Relaxed structures: Fm-3m NaH(100) on P3221 SiO2(10-11)

3 cells of NaH(100) on 1 of SiO2(10-11), with [001] along [1-210]; the film is strained by +2.4% and −4.2% in the plane and +0.6% along its normal. The learned potential PET-MAD placed the film on the substrate, for up to three pairs of terminations. DFT then relaxed up to 6 Å on each side of the interface, with the rest of the substrate held and the rest of the film rigid, and the same atoms of each slab alone.

The interface (24 H, 24 Na, 36 O and 18 Si atoms), relaxed in r2SCAN+rVV10:
102
Lattice="4.874 0 0 -2.437 6.8404 0 0 0 51.2" pbc="T T F"
O 3.217 0.142 6.705
O -1.694 5.485 6.852
Si 2.142 6.693 7.315
O 1.702 3.316 7.437
Si 2.88 4.304 7.895
O 0.51 1.047 8.049
Si 0.67 2.579 8.443
O -0.741 3.442 8.459
O 1.983 5.482 8.894
O 1.455 2.608 9.892
O 3.413 0.697 10.263
Si 1.172 5.924 10.284
O -0.284 5.261 10.485
Si 2.519 1.904 10.902
O 3.544 3.045 11.481
O 2.13 5.372 11.46
Si -1.305 4.657 11.608
O 1.675 1.264 12.117
O -0.762 5.041 13.076
Si 1.132 1.648 13.586
O 1.107 3.26 13.713
O -0.345 1.033 13.781
Si 0.173 4.455 14.257
O 2.092 1.036 14.734
O 1.107 5.65 14.802
Si 3.569 0.421 14.929
O -0.762 3.869 15.439
O 4.112 0.805 16.397
Si -1.305 4.253 16.907
O -1.33 5.864 17.034
O 2.092 3.638 17.102
Si 0.173 0.219 17.579
O 1.107 1.414 18.124
O -0.345 3.641 18.056
Si 1.132 3.026 18.251
O 1.675 6.474 18.761
O 1.675 3.41 19.719
Si 3.575 0.033 20.228
O 3.573 1.649 20.335
O -0.345 6.283 20.441
Si 2.638 2.84 20.884
O -1.309 4.041 21.424
O 2.094 6.261 21.375
Si -1.302 5.653 21.586
O 1.73 2.236 22.085
O -0.796 6.022 23.067
Si 1.136 2.681 23.511
O 1.135 4.285 23.608
O -0.346 2.052 23.684
Si 0.101 5.38 24.27
O 2.059 2.041 24.713
O 1.096 6.647 24.714
Si 3.558 1.418 24.799
O -0.673 4.786 25.492
H 4.06 1.732 26.168
Na 2.404 5.745 26.365
Na 1.769 2.036 27.401
H 1.839 4.136 27.74
Na -0.366 4.668 27.7
H -0.988 6.831 27.725
H -0.651 4.315 29.998
H 1.749 2.108 30.107
Na 1.799 4.397 30.06
Na -0.738 6.69 30.06
H 1.697 6.659 30.239
Na -0.693 2.041 30.261
H -0.699 2.088 32.553
Na 1.738 2.088 32.553
Na -0.699 4.369 32.553
H 1.738 4.369 32.553
H -0.699 6.649 32.553
Na 1.738 6.649 32.553
Na -0.699 2.088 34.947
H 1.738 2.088 34.947
H -0.699 4.369 34.947
Na 1.738 4.369 34.947
Na -0.699 6.649 34.947
H 1.738 6.649 34.947
H -0.699 2.088 37.341
Na 1.738 2.088 37.341
Na -0.699 4.369 37.341
H 1.738 4.369 37.341
H -0.699 6.649 37.341
Na 1.738 6.649 37.341
Na -0.699 2.088 39.734
H 1.738 2.088 39.734
H -0.699 4.369 39.734
Na 1.738 4.369 39.734
Na -0.699 6.649 39.734
H 1.738 6.649 39.734
H -0.701 2.096 42.11
Na 1.747 2.094 42.118
Na -0.69 4.374 42.118
H 1.736 4.376 42.11
H -0.701 6.656 42.11
Na 1.747 6.654 42.118
Na -0.7 2.087 44.499
H 1.732 2.088 44.515
H -0.705 4.369 44.515
Na 1.737 4.367 44.499
Na -0.7 6.648 44.499
H 1.732 6.649 44.515

The strained slab of Fm-3m NaH(100) alone (24 H and 24 Na atoms), relaxed in r2SCAN+rVV10:
48
Lattice="4.874 0 0 -2.437 6.8404 0 0 0 30.24" pbc="T T F"
H -0.727 2.082 6.762
Na 1.715 2.083 6.774
Na -0.714 4.364 6.763
H 1.711 4.36 6.753
H -0.726 6.643 6.757
Na 1.715 6.65 6.771
Na 1.713 4.367 9.147
Na -0.731 2.087 9.158
H 1.705 2.083 9.16
H -0.729 4.364 9.154
Na -0.733 6.645 9.155
H 1.707 6.644 9.155
H -0.73 2.088 11.525
Na 1.707 2.088 11.525
Na -0.73 4.368 11.525
H 1.707 4.368 11.525
H -0.73 6.648 11.525
Na 1.707 6.648 11.525
Na -0.73 2.088 13.919
H 1.707 2.088 13.919
H -0.73 4.368 13.919
Na 1.707 4.368 13.919
Na -0.73 6.648 13.919
H 1.707 6.648 13.919
H -0.73 2.088 16.313
Na 1.707 2.088 16.313
Na -0.73 4.368 16.313
H 1.707 4.368 16.313
H -0.73 6.648 16.313
Na 1.707 6.648 16.313
Na -0.73 2.088 18.706
H 1.707 2.088 18.706
H -0.73 4.368 18.706
Na 1.707 4.368 18.706
Na -0.73 6.648 18.706
H 1.707 6.648 18.706
H -0.731 2.095 21.082
Na 1.716 2.093 21.089
Na -0.721 4.373 21.089
H 1.706 4.375 21.082
H -0.731 6.655 21.082
Na 1.716 6.653 21.089
Na -0.731 2.087 23.471
H 1.701 2.088 23.487
H -0.736 4.368 23.487
Na 1.706 4.367 23.471
Na -0.731 6.647 23.471
H 1.701 6.648 23.487

The interface (24 H, 24 Na, 36 O and 18 Si atoms), relaxed in r2SCAN+rVV10:
102
Lattice="4.874 0 0 -2.437 6.8404 0 0 0 53.76" pbc="T T F"
O -0.618 2.595 6.901
Si 3.633 3.105 8.194
O -1.223 4.836 8.393
O 2.072 2.795 8.582
Si -1.845 5.871 9.356
O 1.151 0.482 9.452
Si 1.095 2.146 9.643
O -0.416 2.668 9.59
O 1.733 5.514 10.199
O 1.631 2.411 11.151
Si 1.123 5.906 11.673
O 3.544 0.659 11.776
O -0.387 5.304 11.768
Si 2.595 1.862 12.302
O 3.544 3.045 12.847
O 2.075 5.252 12.788
Si -1.305 4.657 12.974
O 1.675 1.264 13.484
O -0.762 5.041 14.442
Si 1.132 1.648 14.952
O -0.345 1.033 15.147
O 1.107 3.26 15.079
Si 0.173 4.455 15.624
O 2.092 1.036 16.101
O 1.107 5.65 16.169
Si 3.569 0.421 16.296
O -0.762 3.869 16.805
O 4.112 0.805 17.764
Si -1.305 4.253 18.274
O -1.33 5.864 18.4
O 2.092 3.638 18.469
Si 0.173 0.219 18.945
O -0.345 3.641 19.422
O 1.107 1.414 19.49
Si 1.132 3.026 19.617
O 1.675 6.474 20.127
O 1.675 3.41 21.085
Si 3.483 0.057 21.541
O -0.474 6.337 21.633
O 3.536 1.639 21.765
Si 2.597 2.858 22.293
O -1.278 4.069 22.67
Si -1.278 5.647 22.863
O 1.957 6.225 22.89
O 1.695 2.409 23.531
O -0.474 6.06 24.195
Si 1.099 6.033 24.597
O 1.695 4.607 24.939
Si 1.369 2.99 25.048
O -0.186 2.838 25.349
O 4.011 0.392 25.446
O 2.305 2.268 26.095
Si 3.86 1.809 26.372
O -0.561 1.666 27.822
Na 0.509 0.561 29.637
Na 3.148 2.646 29.729
H 3.04 5.008 29.77
Na 0.604 5.009 30.034
H 2.921 0.388 30.081
H 0.729 2.795 30.144
Na 3.034 5.014 32.343
H 0.569 0.429 32.44
Na 3.011 0.476 32.377
Na 0.621 2.704 32.399
H 3.065 2.752 32.431
H 0.597 5.015 32.413
Na 0.597 0.451 34.81
H 3.034 0.451 34.81
H 0.597 2.731 34.81
Na 3.034 2.731 34.81
Na 0.597 5.011 34.81
H 3.034 5.011 34.81
H 0.597 0.451 37.204
Na 3.034 0.451 37.204
Na 0.597 2.731 37.204
H 3.034 2.731 37.204
H 0.597 5.011 37.204
Na 3.034 5.011 37.204
Na 0.597 0.451 39.598
H 3.034 0.451 39.598
H 0.597 2.731 39.598
Na 3.034 2.731 39.598
Na 0.597 5.011 39.598
H 3.034 5.011 39.598
H 0.597 0.451 41.991
Na 3.034 0.451 41.991
Na 0.597 2.731 41.991
H 3.034 2.731 41.991
H 0.597 5.011 41.991
Na 3.034 5.011 41.991
Na 0.606 0.457 44.374
H 3.033 0.459 44.367
H 0.596 2.739 44.367
Na 3.043 2.737 44.374
Na 0.606 5.017 44.374
H 3.033 5.019 44.367
H 0.592 0.451 46.772
Na 3.034 0.45 46.756
Na 0.597 2.73 46.756
H 3.029 2.732 46.772
H 0.592 5.012 46.772
Na 3.034 5.011 46.756
